Relaxed structures: P21/m ZrS3(001) on R-3m Bi2Te2S(0001)

6 cells of ZrS3(001) on 7 of Bi2Te2S(0001), with [010] along [10-10]; the film is strained by +1.4% and −3.4% in the plane and +0.3% along its normal. The learned potential PET-MAD placed the film on the substrate, for up to three pairs of terminations. DFT then relaxed up to 6 Å on each side of the interface, with the rest of the substrate held and the rest of the film rigid, and the same atoms of each slab alone.

The interface (42 Bi, 129 S, 42 Te and 36 Zr atoms), relaxed in r2SCAN+rVV10:
249
Lattice="0 7.3771 0 -14.9072 -3.6886 0 0 0 69.12" pbc="T T F"
Te -14.901 -3.686 7.315
Te -12.772 0.003 7.315
Te -8.512 0.003 7.315
Te -4.253 0.003 7.315
Te -10.642 3.692 7.315
Te -6.383 3.692 7.315
Te -2.124 3.692 7.315
Bi -12.772 -2.454 9.087
Bi -14.902 1.235 9.087
Bi -10.643 1.235 9.087
Bi -6.384 1.235 9.087
Bi -2.124 1.235 9.087
Bi -8.513 4.924 9.087
Bi -4.254 4.924 9.087
S -14.902 -1.227 10.829
S -10.643 -1.227 10.829
S -6.384 -1.227 10.829
S -12.773 2.462 10.829
S -8.514 2.462 10.829
S -4.254 2.462 10.829
S -2.125 6.15 10.829
Bi -12.778 0 12.553
Bi -8.518 0 12.553
Bi -4.259 0 12.553
Bi 0 0 12.553
Bi -10.648 3.689 12.553
Bi -6.389 3.689 12.553
Bi -2.13 3.689 12.553
Te -12.778 -2.459 14.33
Te -10.648 1.229 14.33
Te -6.389 1.23 14.33
Te -2.13 1.23 14.33
Te -8.518 4.918 14.33
Te -4.259 4.918 14.33
Te 0 4.918 14.33
Te -10.648 -1.23 17.51
Te -6.389 -1.23 17.51
Te -12.778 2.459 17.51
Te -8.518 2.459 17.51
Te -4.259 2.459 17.51
Te 0 2.459 17.51
Te -2.13 6.148 17.51
Bi -12.778 0 19.287
Bi -8.518 0 19.287
Bi -4.259 0 19.287
Bi 0 0 19.287
Bi -10.648 3.689 19.287
Bi -6.389 3.689 19.287
Bi -2.13 3.689 19.287
S -12.778 -2.459 21.017
S -10.648 1.229 21.017
S -6.389 1.23 21.017
S -2.13 1.23 21.017
S -8.518 4.918 21.017
S -4.259 4.918 21.017
S 0 4.918 21.017
Bi -10.648 -1.23 22.747
Bi -6.389 -1.23 22.747
Bi -12.778 2.459 22.747
Bi -8.518 2.459 22.747
Bi -4.259 2.459 22.747
Bi 0 2.459 22.747
Bi -2.13 6.148 22.747
Te -12.778 0 24.524
Te -8.518 0 24.524
Te -4.259 0 24.524
Te 0 0 24.524
Te -10.648 3.689 24.524
Te -6.389 3.689 24.524
Te -2.13 3.689 24.524
Te -12.778 -2.459 27.703
Te -10.648 1.229 27.703
Te -6.389 1.23 27.703
Te -2.13 1.23 27.703
Te -8.518 4.918 27.703
Te -4.259 4.918 27.703
Te 0 4.918 27.703
Bi -10.648 -1.23 29.481
Bi -6.389 -1.23 29.481
Bi -12.778 2.459 29.481
Bi -8.518 2.459 29.481
Bi -4.259 2.459 29.481
Bi 0 2.459 29.481
Bi -2.13 6.148 29.481
S -12.779 -0.007 31.212
S -8.519 -0.007 31.208
S -4.257 -0.006 31.203
S -14.905 3.684 31.212
S -10.651 3.684 31.216
S -6.395 3.683 31.205
S -2.133 3.682 31.204
Bi -10.652 1.211 32.941
Bi -6.392 1.209 32.933
Bi -2.134 1.216 32.939
Bi -8.521 4.907 32.944
Bi -4.264 4.899 32.932
Bi -0.004 4.899 32.938
Bi -12.782 -2.466 32.952
Te -10.644 -1.243 34.722
Te -6.381 -1.244 34.708
Te -12.783 2.44 34.694
Te -8.516 2.441 34.695
Te -4.269 2.445 34.702
Te -0.014 2.446 34.718
Te -2.137 6.131 34.694
S -13.925 -3.112 37.931
S -13.926 0.593 37.934
S -11.859 0.586 37.927
S -8.955 0.576 37.93
S -6.888 0.599 37.933
S -3.985 0.568 37.929
S -1.918 0.596 37.932
S -11.858 4.268 37.927
S -8.958 4.282 37.934
S -6.891 4.256 37.925
S -3.99 4.29 37.937
S -1.923 4.258 37.924
Zr -12.892 -1.261 39.479
Zr -7.915 -1.261 39.481
Zr -12.889 2.428 39.486
Zr -7.928 2.428 39.485
Zr -2.96 2.428 39.482
Zr -2.945 6.117 39.484
S -10.404 -1.26 40.444
S -5.433 -1.261 40.445
S -10.407 2.428 40.446
S -5.44 2.428 40.445
S -0.47 2.428 40.444
S -0.465 6.116 40.446
S -12.89 -3.102 41.352
S -12.89 0.581 41.352
S -7.921 0.582 41.352
S -2.952 0.585 41.352
S -7.921 4.274 41.352
S -2.951 4.271 41.352
Zr -10.405 0.583 42.313
Zr -5.436 0.583 42.313
Zr -0.467 0.583 42.313
Zr -10.405 4.272 42.313
Zr -5.436 4.272 42.313
Zr -0.467 4.272 42.313
S -14.346 -1.27 43.864
S -9.377 -1.27 43.864
S -11.437 -1.248 43.863
S -6.468 -1.248 43.863
S -14.346 2.419 43.864
S -11.437 2.441 43.863
S -9.377 2.419 43.864
S -6.468 2.441 43.863
S -4.408 2.419 43.864
S -1.499 2.441 43.863
S -4.408 6.107 43.864
S -1.499 6.129 43.863
S -12.996 -3.116 46.905
S -12.996 0.573 46.905
S -10.086 0.59 46.921
S -8.027 0.573 46.905
S -5.117 0.59 46.921
S -3.058 0.573 46.905
S -0.148 0.59 46.921
S -10.086 4.278 46.921
S -8.027 4.262 46.905
S -5.117 4.278 46.921
S -3.058 4.262 46.905
S -0.148 4.278 46.921
Zr -14.02 -1.263 48.464
Zr -9.051 -1.263 48.464
Zr -14.02 2.425 48.464
Zr -9.051 2.425 48.464
Zr -4.082 2.425 48.464
Zr -4.082 6.114 48.464
S -11.534 -1.262 49.421
S -6.565 -1.262 49.421
S -11.534 2.427 49.421
S -6.565 2.427 49.421
S -1.596 2.427 49.421
S -1.596 6.115 49.421
S -14.017 -3.107 50.328
S -14.017 0.582 50.328
S -9.048 0.582 50.328
S -4.079 0.582 50.328
S -9.048 4.27 50.328
S -4.079 4.27 50.328
Zr -11.531 0.583 51.288
Zr -6.563 0.583 51.288
Zr -1.593 0.583 51.288
Zr -11.531 4.272 51.288
Zr -6.563 4.272 51.288
Zr -1.593 4.272 51.288
S -10.503 -1.27 52.839
S -5.534 -1.27 52.839
S -12.563 -1.248 52.838
S -7.594 -1.248 52.838
S -12.563 2.441 52.838
S -10.503 2.419 52.839
S -7.594 2.441 52.838
S -5.534 2.419 52.839
S -2.625 2.441 52.838
S -0.565 2.419 52.839
S -2.625 6.129 52.838
S -0.565 6.107 52.839
S -14.123 -3.116 55.879
S -14.123 0.573 55.879
S -11.213 0.59 55.895
S -9.153 0.573 55.879
S -6.243 0.59 55.895
S -4.184 0.573 55.879
S -1.274 0.59 55.895
S -11.213 4.278 55.895
S -9.153 4.262 55.879
S -6.243 4.278 55.895
S -4.184 4.262 55.879
S -1.274 4.278 55.895
Zr -10.177 -1.263 57.438
Zr -5.208 -1.263 57.438
Zr -10.177 2.425 57.438
Zr -5.208 2.425 57.438
Zr -0.239 2.425 57.438
Zr -0.239 6.114 57.438
S -12.661 -1.266 58.406
S -7.692 -1.266 58.406
S -12.661 2.423 58.406
S -7.692 2.423 58.406
S -2.722 2.423 58.406
S -2.722 6.111 58.406
S -10.176 0.58 59.292
S -5.207 0.58 59.292
S -0.238 0.58 59.292
S -10.176 4.269 59.292
S -5.207 4.269 59.292
S -0.238 4.269 59.292
Zr -12.659 -3.108 60.267
Zr -12.659 0.58 60.267
Zr -7.69 0.58 60.267
Zr -2.721 0.58 60.267
Zr -7.69 4.269 60.267
Zr -2.721 4.269 60.267
S -13.698 -1.26 61.813
S -11.638 -1.271 61.827
S -8.729 -1.26 61.813
S -6.668 -1.271 61.827
S -13.698 2.429 61.813
S -11.638 2.417 61.827
S -8.729 2.429 61.813
S -6.668 2.418 61.827
S -3.76 2.429 61.813
S -1.7 2.417 61.827
S -3.76 6.117 61.813
S -1.7 6.106 61.827

The strained slab of P21/m ZrS3(001) alone (108 S and 36 Zr atoms), relaxed in r2SCAN+rVV10:
144
Lattice="0 7.3771 0 -14.9072 -3.6886 0 0 0 38.4" pbc="T T F"
S -11.862 0.581 7.246
S -6.893 0.581 7.246
S -1.924 0.581 7.247
S -11.862 4.27 7.246
S -6.893 4.27 7.246
S -1.924 4.27 7.247
S -13.93 -3.104 7.257
S -13.93 0.584 7.257
S -8.961 0.584 7.257
S -3.992 0.584 7.257
S -8.961 4.273 7.257
S -3.992 4.273 7.257
Zr -12.892 -1.262 8.805
Zr -7.923 -1.262 8.805
Zr -12.892 2.427 8.805
Zr -7.923 2.427 8.805
Zr -2.954 2.427 8.805
Zr -2.954 6.116 8.805
S -10.407 -1.262 9.77
S -5.438 -1.262 9.77
S -10.407 2.427 9.77
S -5.438 2.427 9.77
S -0.469 2.427 9.77
S -0.469 6.116 9.77
S -12.892 -3.106 10.673
S -12.891 0.583 10.673
S -7.922 0.583 10.673
S -2.953 0.583 10.673
S -7.922 4.271 10.673
S -2.953 4.271 10.673
Zr -10.407 0.582 11.637
Zr -5.438 0.582 11.637
Zr -0.469 0.582 11.637
Zr -10.407 4.271 11.637
Zr -5.438 4.271 11.637
Zr -0.469 4.271 11.637
S -14.348 -1.27 13.188
S -9.379 -1.27 13.188
S -11.439 -1.248 13.187
S -6.47 -1.249 13.187
S -14.348 2.418 13.188
S -11.439 2.44 13.187
S -9.379 2.418 13.188
S -6.47 2.44 13.187
S -4.41 2.418 13.188
S -1.501 2.44 13.187
S -4.41 6.107 13.188
S -1.501 6.129 13.187
S -12.998 -3.116 16.229
S -12.998 0.572 16.229
S -10.088 0.589 16.244
S -8.029 0.572 16.229
S -5.119 0.589 16.244
S -3.06 0.572 16.229
S -0.15 0.589 16.244
S -10.088 4.278 16.244
S -8.029 4.261 16.229
S -5.119 4.278 16.244
S -3.06 4.261 16.229
S -0.15 4.278 16.244
Zr -14.022 -1.264 17.788
Zr -9.053 -1.264 17.788
Zr -14.022 2.425 17.788
Zr -9.053 2.425 17.788
Zr -4.084 2.425 17.788
Zr -4.084 6.113 17.788
S -11.536 -1.262 18.745
S -6.567 -1.262 18.745
S -11.536 2.426 18.745
S -6.567 2.426 18.745
S -1.598 2.426 18.745
S -1.598 6.115 18.745
S -14.019 -3.108 19.652
S -14.019 0.581 19.652
S -9.05 0.581 19.652
S -4.081 0.581 19.652
S -9.05 4.269 19.652
S -4.081 4.269 19.652
Zr -11.533 0.582 20.611
Zr -6.564 0.582 20.611
Zr -1.595 0.582 20.611
Zr -11.533 4.271 20.611
Zr -6.564 4.271 20.611
Zr -1.595 4.271 20.611
S -10.505 -1.27 22.163
S -5.536 -1.27 22.163
S -12.565 -1.249 22.162
S -7.596 -1.249 22.162
S -12.565 2.44 22.162
S -10.505 2.418 22.163
S -7.596 2.44 22.162
S -5.536 2.418 22.163
S -2.627 2.44 22.162
S -0.567 2.418 22.163
S -2.627 6.129 22.162
S -0.567 6.107 22.163
S -14.124 -3.116 25.203
S -14.124 0.572 25.203
S -11.214 0.589 25.219
S -9.155 0.572 25.203
S -6.245 0.589 25.219
S -4.186 0.572 25.203
S -1.276 0.589 25.219
S -11.214 4.278 25.219
S -9.155 4.261 25.203
S -6.245 4.278 25.219
S -4.186 4.261 25.203
S -1.276 4.278 25.219
Zr -10.179 -1.264 26.762
Zr -5.21 -1.264 26.762
Zr -10.179 2.425 26.762
Zr -5.21 2.425 26.762
Zr -0.241 2.425 26.762
Zr -0.241 6.113 26.762
S -12.662 -1.266 27.73
S -7.693 -1.266 27.73
S -12.662 2.422 27.73
S -7.693 2.422 27.73
S -2.724 2.422 27.73
S -2.724 6.111 27.73
S -10.178 0.579 28.616
S -5.209 0.579 28.616
S -0.24 0.58 28.616
S -10.178 4.268 28.616
S -5.209 4.268 28.616
S -0.24 4.268 28.616
Zr -12.661 -3.109 29.591
Zr -12.661 0.58 29.591
Zr -7.692 0.579 29.591
Zr -2.723 0.58 29.591
Zr -7.692 4.268 29.591
Zr -2.723 4.268 29.591
S -13.7 -1.26 31.137
S -8.73 -1.26 31.137
S -13.7 2.428 31.137
S -8.73 2.428 31.137
S -3.761 2.428 31.137
S -3.761 6.117 31.137
S -11.639 -1.272 31.151
S -6.67 -1.272 31.151
S -11.639 2.417 31.151
S -6.67 2.417 31.151
S -1.701 2.417 31.151
S -1.701 6.105 31.151
